Relaxed structures: Fm-3m ScS(100) on Cmce BaB2Se6(001)

6 cells of ScS(100) on 2 of BaB2Se6(001), with [011] along [010]; the film is strained by +4.6% and +2.2% in the plane and −0.9% along its normal. The learned potential PET-MAD placed the film on the substrate, for up to three pairs of terminations. DFT then relaxed up to 6 Å on each side of the interface, with the rest of the substrate held and the rest of the film rigid, and the same atoms of each slab alone.

The interface (16 B, 8 Ba, 30 S, 30 Sc and 48 Se atoms), relaxed in r2SCAN+rVV10:
132
Lattice="-4.3375 6.3585 0 -9.3212 -6.3585 0 0 0 44.8" pbc="T T F"
Se -5.186 -2.417 6.543
Se -2.694 3.942 6.543
Se -8.896 -3.186 6.903
Se -9.944 0.757 6.909
Se -3.114 0.757 6.909
Se -6.405 3.172 6.903
B -5.754 -3.843 7.912
B -10.48 -2.409 7.91
B -3.65 -2.409 7.91
B -3.262 2.515 7.912
Ba -6.852 0.021 8.278
Ba -0.023 0.021 8.278
Se -7.522 -3.446 8.832
Se -10.211 -0.619 8.835
Se -3.382 -0.619 8.835
Se -5.031 2.913 8.832
Se -8.679 2.708 9.439
Se -1.85 2.708 9.439
Se -6.39 -0.644 11.67
Se -3.898 5.715 11.67
Se -8.173 -3.853 12.134
Se -9.581 -0.155 12.134
Se -2.752 -0.155 12.134
Se -5.681 2.506 12.134
B -8.262 -5.636 13.108
Ba -4.661 -3.179 13.108
B -7.888 -0.722 13.108
B -1.059 -0.723 13.108
B -5.77 0.723 13.108
Ba -2.169 3.179 13.108
Se -7.978 -2.506 14.082
Se -10.907 0.155 14.082
Se -4.077 0.155 14.082
Se -5.486 3.853 14.082
Se -7.269 0.644 14.547
Se -0.439 0.644 14.547
Se -5.1 -2.535 16.819
Se -2.608 3.823 16.819
Se -8.738 -3.025 17.283
Se -10.146 0.674 17.283
Se -3.317 0.673 17.283
Se -6.246 3.334 17.283
B -5.72 -3.902 18.257
B -10.431 -2.457 18.257
B -3.602 -2.457 18.257
Ba -6.829 0 18.257
Ba 0 0 18.257
B -3.228 2.457 18.257
Se -7.413 -3.334 19.232
Se -10.342 -0.673 19.232
Se -3.512 -0.673 19.232
Se -4.921 3.025 19.232
Se -8.559 2.535 19.696
Se -1.73 2.535 19.696
Se -13.457 -0.063 22.334
Se -3.114 0.089 22.394
Se -7.928 -3.347 22.657
Ba -11.146 -2.549 22.674
Se -6.62 0.175 22.884
Ba -4.795 -2.543 23.244
Se -9.711 0.288 23.409
B -1.494 -0.084 23.513
Se -4.839 3.002 23.532
B -8.477 -4.962 23.635
B -5.7 1.358 24.327
B -7.995 -0.037 24.427
Se -1.087 1.565 24.757
Se -11.509 0.442 25.033
Se -5.732 4.686 24.976
Se -7.489 1.802 25.309
Se -4.417 0.189 25.441
Se -7.525 -1.717 25.511
Sc -2.613 1.362 27.208
Sc -5.891 -0.632 27.481
S -11.457 -2.238 27.692
S -9.319 -5.337 27.845
Sc -8.797 -2.639 27.773
Sc -11.046 0.491 27.817
Sc -4.763 4.742 27.755
S -6.112 -3.291 27.864
S -3.051 -1.194 27.916
S -5.223 2.135 27.933
Sc -7.83 2.519 27.9
S -8.454 0.013 27.998
Sc -11.458 -2.169 30.344
S -5.724 -0.584 30.322
S -2.597 1.538 30.325
Sc -9.251 -5.379 30.4
Sc -6.213 -3.282 30.42
S -8.828 -2.706 30.377
Sc -3.021 -1.097 30.441
S -11.018 0.459 30.4
Sc -5.205 2.11 30.447
S -7.878 2.604 30.444
S -4.754 4.721 30.381
Sc -8.438 -0.053 30.473
S -9.29 -5.355 32.99
S -6.183 -3.236 32.99
Sc -8.821 -2.706 32.99
S -11.459 -2.176 32.99
S -3.076 -1.116 32.99
Sc -5.714 -0.586 32.99
S -8.352 -0.056 32.99
Sc -10.99 0.474 32.99
Sc -2.607 1.533 32.99
S -5.245 2.063 32.99
Sc -7.883 2.593 32.99
Sc -4.776 4.713 32.99
S -8.821 -2.71 35.519
S -5.714 -0.59 35.519
S -10.99 0.469 35.519
S -2.607 1.529 35.519
S -7.883 2.589 35.519
S -4.776 4.708 35.519
Sc -9.286 -5.357 35.586
Sc -6.179 -3.237 35.586
Sc -11.455 -2.177 35.586
Sc -3.072 -1.118 35.586
Sc -8.348 -0.058 35.586
Sc -5.241 2.062 35.586
Sc -8.819 -2.708 37.968
Sc -5.712 -0.588 37.968
Sc -10.988 0.472 37.968
Sc -2.605 1.531 37.968
Sc -7.88 2.591 37.968
Sc -4.773 4.711 37.968
S -9.288 -5.358 38.236
S -6.181 -3.238 38.236
S -11.457 -2.178 38.236
S -3.074 -1.119 38.236
S -8.35 -0.059 38.236
S -5.242 2.061 38.236

The strained slab of Fm-3m ScS(100) alone (30 S and 30 Sc atoms), relaxed in r2SCAN+rVV10:
60
Lattice="-4.3375 6.3585 0 -9.3212 -6.3585 0 0 0 24" pbc="T T F"
S -9.298 -5.362 6.717
S -6.191 -3.242 6.718
S -11.466 -2.183 6.717
S -3.084 -1.123 6.717
S -8.359 -0.063 6.717
S -5.252 2.056 6.717
Sc -8.828 -2.711 7.036
Sc -5.722 -0.592 7.036
Sc -10.996 0.468 7.037
Sc -2.615 1.526 7.036
Sc -7.89 2.586 7.037
Sc -4.784 4.706 7.037
Sc -9.297 -5.365 9.385
Sc -6.19 -3.247 9.385
Sc -11.468 -2.18 9.384
Sc -3.08 -1.123 9.385
Sc -8.363 -0.061 9.384
Sc -5.252 2.059 9.384
S -8.829 -2.713 9.476
S -5.722 -0.593 9.476
S -10.998 0.467 9.477
S -2.614 1.527 9.476
S -7.89 2.587 9.476
S -4.783 4.706 9.477
S -9.298 -5.359 12.004
S -6.191 -3.24 12.004
Sc -8.829 -2.71 12.004
S -11.466 -2.18 12.004
S -3.084 -1.12 12.004
Sc -5.721 -0.59 12.004
S -8.36 -0.06 12.004
Sc -10.997 0.47 12.004
Sc -2.615 1.529 12.004
S -5.252 2.059 12.004
Sc -7.89 2.589 12.004
Sc -4.783 4.708 12.004
S -8.829 -2.714 14.533
S -5.722 -0.594 14.533
S -10.997 0.465 14.533
S -2.615 1.525 14.533
S -7.89 2.585 14.533
S -4.783 4.704 14.533
Sc -9.294 -5.361 14.6
Sc -6.187 -3.241 14.6
Sc -11.463 -2.182 14.6
Sc -3.08 -1.122 14.6
Sc -8.356 -0.062 14.6
Sc -5.249 2.058 14.6
Sc -8.826 -2.712 16.981
Sc -5.719 -0.592 16.981
Sc -10.995 0.467 16.981
Sc -2.612 1.527 16.981
Sc -7.888 2.587 16.981
Sc -4.781 4.707 16.981
S -9.296 -5.362 17.25
S -6.189 -3.242 17.25
S -11.464 -2.182 17.25
S -3.081 -1.123 17.25
S -8.357 -0.063 17.25
S -5.25 2.057 17.25
